Relaxed structures from a DFT study of CH3N(CH3)CH2CHN(CH3)CH3 adsorbed on Si-terminated CoSi2(111)

They can include metastable forms and reference structures, such as a clean host or a free molecule. Learned potentials proposed many of the starting structures, and made any amorphous part.

A slab (C6Co36H15N2Si72), relaxed in rev-vdW-DF2 with the first 54 atoms held:
131
Lattice="11.3475 0 0 -5.6737 9.8272 0 0 0 27.5" pbc="T T F"
Si 0 2.184 6
Si 3.783 2.184 6
Si 7.565 2.184 6
Si -1.891 5.46 6
Si 1.891 5.46 6
Si 5.674 5.46 6
Si -3.782 8.735 6
Si 0 8.735 6
Si 3.783 8.735 6
Co 1.891 1.092 6.772
Co 5.674 1.092 6.772
Co 9.456 1.092 6.772
Co 0 4.368 6.772
Co 3.783 4.368 6.772
Co 7.565 4.368 6.772
Co -1.891 7.643 6.772
Co 1.891 7.643 6.772
Co 5.674 7.643 6.772
Si 0 0 7.544
Si 3.783 0 7.544
Si 7.565 0 7.544
Si -1.891 3.276 7.544
Si 1.891 3.276 7.544
Si 5.674 3.276 7.544
Si -3.783 6.552 7.544
Si 0 6.552 7.544
Si 3.783 6.552 7.544
Si 1.891 1.092 9.088
Si 5.674 1.092 9.088
Si 9.456 1.092 9.088
Si 0 4.368 9.088
Si 3.783 4.368 9.088
Si 7.565 4.368 9.088
Si -1.891 7.643 9.088
Si 1.891 7.643 9.088
Si 5.674 7.643 9.088
Co 0 0 9.861
Co 3.783 0 9.861
Co 7.565 0 9.861
Co -1.891 3.276 9.861
Co 1.891 3.276 9.861
Co 5.674 3.276 9.861
Co -3.783 6.552 9.861
Co 0 6.552 9.861
Co 3.783 6.552 9.861
Si 0 2.184 10.633
Si 3.783 2.184 10.633
Si 7.565 2.184 10.633
Si -1.891 5.46 10.633
Si 1.891 5.46 10.633
Si 5.674 5.46 10.633
Si -3.782 8.735 10.633
Si 0 8.735 10.633
Si 3.783 8.735 10.633
Si 5.681 3.238 12.194
Si -1.851 3.251 12.195
Si 1.915 3.252 12.189
Si 0.03 6.536 12.188
Si 3.813 6.532 12.183
Si -3.748 6.566 12.193
Si -5.645 9.818 12.184
Si -1.868 9.814 12.192
Si 1.918 9.81 12.187
Co 7.588 2.164 12.931
Co 1.92 5.444 12.933
Co 5.711 5.437 12.904
Co -1.864 5.451 12.928
Co 0.026 8.721 12.931
Co 3.805 8.719 12.927
Co 3.779 2.149 12.976
Co 0.042 2.158 12.972
Co -3.757 8.76 12.979
Si 5.689 1.078 13.712
Si 9.481 1.073 13.698
Si 0.027 4.355 13.692
Si 3.807 4.354 13.68
Si 7.59 4.352 13.682
Si -1.872 7.638 13.705
Si 1.909 7.632 13.695
Si 5.694 7.63 13.668
Si 1.9 1.091 13.837
Si 7.587 2.156 15.241
Si 5.704 5.436 15.2
Si -1.86 5.454 15.235
Si 1.919 5.468 15.246
Si 0.022 8.727 15.236
Si 3.777 8.707 15.232
Si 0.024 2.173 15.296
Si 3.752 2.16 15.309
Si -3.778 8.774 15.308
Co 5.688 7.61 15.944
Co 5.677 1.089 16.017
Co 9.485 1.068 15.997
Co 7.594 4.347 15.982
Co 0.032 4.361 15.987
Co 3.821 4.37 15.964
Co -1.89 7.646 16.008
Co 1.896 7.641 16.004
Co 1.84 1.118 16.341
Si -1.88 3.274 16.643
Si 5.704 3.288 16.632
Si 7.57 6.513 16.604
Si 1.951 3.381 16.736
Si 3.803 6.545 16.653
Si -0.001 6.555 16.662
Si 5.608 9.723 16.715
Si -1.827 9.794 16.681
Si 1.897 9.824 16.684
C 1.342 1.034 18.394
N -5.419 9.795 18.642
H 0.002 2.731 18.678
H -3.906 8.311 18.672
H 3.713 2.147 18.751
N 1.971 3.38 18.779
H 2.234 0.636 18.895
H 9.904 1.203 19.009
H 0.544 4.915 19.049
H 2.247 5.459 19.011
C 0.956 2.341 19.07
H 3.988 3.852 19.162
H 5.833 7.76 19.217
C -4.799 8.593 19.245
C 3.308 3.004 19.305
C 10.405 0.33 19.442
C 1.565 4.676 19.372
H 4.032 9.311 19.381
H 0.874 2.242 20.172
H -4.511 8.826 20.285
H 3.22 2.758 20.377
H 10.68 0.505 20.494
H 1.616 4.611 20.472

A slab (C6Co36H15N2Si72), relaxed in rev-vdW-DF2 with the first 54 atoms held:
131
Lattice="11.3475 0 0 -5.6737 9.8272 0 0 0 27.5" pbc="T T F"
Si 0 2.184 6
Si 3.783 2.184 6
Si 7.565 2.184 6
Si -1.891 5.46 6
Si 1.891 5.46 6
Si 5.674 5.46 6
Si -3.782 8.735 6
Si 0 8.735 6
Si 3.783 8.735 6
Co 1.891 1.092 6.772
Co 5.674 1.092 6.772
Co 9.456 1.092 6.772
Co 0 4.368 6.772
Co 3.783 4.368 6.772
Co 7.565 4.368 6.772
Co -1.891 7.643 6.772
Co 1.891 7.643 6.772
Co 5.674 7.643 6.772
Si 0 0 7.544
Si 3.783 0 7.544
Si 7.565 0 7.544
Si -1.891 3.276 7.544
Si 1.891 3.276 7.544
Si 5.674 3.276 7.544
Si -3.783 6.552 7.544
Si 0 6.552 7.544
Si 3.783 6.552 7.544
Si 1.891 1.092 9.088
Si 5.674 1.092 9.088
Si 9.456 1.092 9.088
Si 0 4.368 9.088
Si 3.783 4.368 9.088
Si 7.565 4.368 9.088
Si -1.891 7.643 9.088
Si 1.891 7.643 9.088
Si 5.674 7.643 9.088
Co 0 0 9.861
Co 3.783 0 9.861
Co 7.565 0 9.861
Co -1.891 3.276 9.861
Co 1.891 3.276 9.861
Co 5.674 3.276 9.861
Co -3.783 6.552 9.861
Co 0 6.552 9.861
Co 3.783 6.552 9.861
Si 0 2.184 10.633
Si 3.783 2.184 10.633
Si 7.565 2.184 10.633
Si -1.891 5.46 10.633
Si 1.891 5.46 10.633
Si 5.674 5.46 10.633
Si -3.782 8.735 10.633
Si 0 8.735 10.633
Si 3.783 8.735 10.633
Si -1.867 3.261 12.188
Si 1.919 3.267 12.183
Si 5.706 3.262 12.185
Si -3.754 6.53 12.194
Si 0.004 6.529 12.194
Si 3.841 6.533 12.196
Si -5.642 9.811 12.189
Si -1.864 9.811 12.188
Si 1.921 9.825 12.193
Co 0.028 2.171 12.928
Co 3.805 2.17 12.925
Co 1.92 5.462 12.907
Co -3.755 8.719 12.935
Co 0.022 8.719 12.931
Co 3.816 8.723 12.936
Co 7.592 2.189 12.955
Co -1.892 5.429 12.971
Co 5.73 5.429 12.982
Si 1.911 1.077 13.697
Si 5.693 1.087 13.69
Si 9.481 1.09 13.708
Si 0.024 4.36 13.681
Si 3.803 4.359 13.676
Si -1.873 7.626 13.714
Si 1.914 7.642 13.692
Si 5.7 7.63 13.713
Si 7.591 4.342 13.827
Si 0.04 2.181 15.238
Si 3.767 2.171 15.227
Si 1.913 5.481 15.206
Si -3.759 8.727 15.249
Si 0.007 8.742 15.242
Si 3.818 8.752 15.249
Si 7.585 2.168 15.257
Si -1.906 5.411 15.306
Si 5.735 5.417 15.313
Co 1.905 1.076 16.006
Co 5.676 1.108 15.984
Co 9.485 1.122 16.016
Co 0.049 4.384 15.962
Co 3.777 4.383 15.957
Co -1.877 7.619 16.016
Co 5.7 7.621 16.016
Co 1.911 7.667 15.995
Co 7.598 4.254 16.311
Si 0.037 6.564 16.631
Si 3.771 6.564 16.631
Si 7.576 0.01 16.656
Si 1.913 3.277 16.655
Si 5.545 3.252 16.705
Si -3.76 6.567 16.697
Si -5.66 9.815 16.683
Si -1.877 9.818 16.682
Si -1.719 3.275 16.789
H 7.565 2.372 18.13
C 7.362 3.455 18.221
N 5.901 3.472 18.631
H 5.809 5.586 18.559
N -1.684 3.472 18.971
H -0.775 5.381 19.029
H 5.795 1.407 19.059
H 9.107 1.433 19.215
H -0.497 1.746 19.219
H 0.345 4.012 19.203
H 4.363 4.78 19.232
C 5.46 4.762 19.198
C 8.307 3.997 19.283
H 8.351 5.096 19.265
C 5.496 2.358 19.519
C -0.646 4.391 19.482
C 9.879 2.13 19.56
H 4.401 2.372 19.619
H 5.87 4.883 20.214
H 8.036 3.674 20.311
H 5.958 2.474 20.513
H -0.731 4.466 20.581
H 9.87 2.202 20.662
